Relaxed point defects in Tm2ZrN3 (P-3m1)

Each is one defect in a periodic cell, named by the atoms that it adds and removes. Nearby atoms may have rearranged, and its site needn't be the most stable one. Unless it was free, the lattice is the bulk crystal's, which may come from another functional.

One interstitial H atom (HN9Tm6Zr3), relaxed in r2SCAN with the lattice free:
19
Lattice="-5.0079 -2.8913 0 10.0158 0 0 5.0079 2.8913 8.1889" pbc="T T T"
Zr 6.64 -0.04 0.013
N -3.376 -2.121 1.202
N -0.171 -1.891 1.202
N 3.434 -1.891 1.202
H 6.64 -0.04 1.904
Tm 1.632 -1.031 2.674
Tm 4.994 -0.99 2.674
Tm 8.286 -0.99 2.674
N -0.038 -0.04 4.047
N 3.301 -0.04 4.047
N 6.64 -0.04 4.184
Tm 1.632 0.919 5.433
Tm 4.966 0.927 5.433
Tm 8.313 0.927 5.433
N 6.64 1.867 6.872
N 9.996 1.898 6.872
N 13.299 1.898 6.872
Zr 4.97 2.851 8.163
Zr 8.309 2.851 8.163
